Relaxed surfaces of ZnNiPt2 (P4/mmm)

Miller indices refer to the conventional cell with roughly a = 3.9 Å, c = 3.5 Å. A slab's termination, or an adsorbate's site, needn't be the most stable one. Unless it was free, the lattice is the bulk crystal's, which may come from another functional.

A (111) slab (4 Ni, 8 Pt and 4 Zn atoms, net moment 5.4 μB), relaxed in r2SCAN:
16
Lattice="5.286 0 0 2.3764 4.7217 0 0 0 20.7721" pbc="T T F"
Zn 7.655 4.717 7.023
Ni 3.822 2.355 7.142
Pt 6.446 2.338 7.176
Pt 4.986 4.707 7.176
Ni 1.476 0.909 9.302
Pt 4.139 0.906 9.292
Pt 2.67 3.289 9.292
Zn 5.305 3.269 9.327
Zn 2.89 1.781 11.445
Pt 5.526 1.761 11.48
Pt 4.057 4.144 11.48
Ni 6.72 4.141 11.47
Pt 3.21 0.344 13.596
Pt 1.75 2.712 13.596
Ni 4.373 2.695 13.63
Zn 0.541 0.333 13.749

A (111) slab with H added as an adsorbate (1 H, 4 Ni, 8 Pt and 4 Zn atoms, net moment 4.8 μB), relaxed in r2SCAN with the first 8 atoms held:
17
Lattice="5.286 0 0 2.3764 4.7217 0 0 0 20.7721" pbc="T T F"
Zn 7.655 4.717 5.773
Pt 6.446 2.338 5.926
Ni 3.822 2.355 5.892
Pt 4.986 4.707 5.926
Pt 4.139 0.906 8.042
Pt 2.67 3.289 8.042
Ni 1.476 0.909 8.052
Zn 5.305 3.269 8.077
Zn 2.882 1.776 10.201
Pt 5.524 1.766 10.236
Pt 4.06 4.14 10.236
Ni 6.721 4.141 10.202
Pt 3.271 0.364 12.374
Pt 1.795 2.758 12.374
Ni 4.475 2.758 12.41
Zn 0.602 0.371 12.508
H 3.106 1.914 13.279

A (111) slab with H added as an adsorbate (1 H, 4 Ni, 8 Pt and 4 Zn atoms, net moment 4.9 μB), relaxed in r2SCAN with the first 8 atoms held:
17
Lattice="5.286 0 0 2.3764 4.7217 0 0 0 20.7721" pbc="T T F"
Zn 7.655 4.717 5.773
Pt 6.446 2.338 5.926
Ni 3.822 2.355 5.892
Pt 4.986 4.707 5.926
Pt 4.139 0.906 8.042
Pt 2.67 3.289 8.042
Ni 1.476 0.909 8.052
Zn 5.305 3.269 8.077
Zn 2.886 1.776 10.187
Pt 5.52 1.772 10.242
Pt 4.072 4.141 10.243
Ni 6.725 4.151 10.207
Pt 1.773 2.76 12.319
Pt 3.217 0.398 12.383
Ni 4.415 2.767 12.431
Zn 0.58 0.363 12.487
H 3.93 1.439 13.483

A (111) slab with H added as an adsorbate (1 H, 4 Ni, 8 Pt and 4 Zn atoms, net moment 4.6 μB), relaxed in r2SCAN with the first 8 atoms held:
17
Lattice="5.286 0 0 2.3764 4.7217 0 0 0 20.7721" pbc="T T F"
Zn 7.655 4.717 5.773
Pt 6.446 2.338 5.926
Ni 3.822 2.355 5.892
Pt 4.986 4.707 5.926
Pt 4.139 0.906 8.042
Pt 2.67 3.289 8.042
Ni 1.476 0.909 8.052
Zn 5.305 3.269 8.077
Zn 2.884 1.777 10.184
Pt 5.518 1.763 10.229
Pt 4.055 4.137 10.229
Ni 6.718 4.14 10.212
Pt 3.227 0.404 12.371
Pt 1.812 2.701 12.371
Ni 4.377 2.697 12.374
Zn 0.557 0.343 12.49
H 5.7 3.513 13.149

A (111) slab with S added as an adsorbate (4 Ni, 8 Pt, 1 S and 4 Zn atoms, net moment 4 μB), relaxed in r2SCAN with the first 8 atoms held:
17
Lattice="5.286 0 0 2.3764 4.7217 0 0 0 20.7721" pbc="T T F"
Zn 7.655 4.717 5.773
Pt 6.446 2.338 5.926
Ni 3.822 2.355 5.892
Pt 4.986 4.707 5.926
Pt 4.139 0.906 8.042
Pt 2.67 3.289 8.042
Ni 1.476 0.909 8.052
Zn 5.305 3.269 8.077
Zn 2.927 1.804 10.249
Pt 5.57 1.803 10.214
Pt 4.115 4.165 10.214
Ni 6.74 4.153 10.245
Zn 0.487 0.3 12.375
Ni 4.412 2.721 12.418
Pt 3.158 0.298 12.462
Pt 1.684 2.688 12.461
S 3.237 1.996 14.009
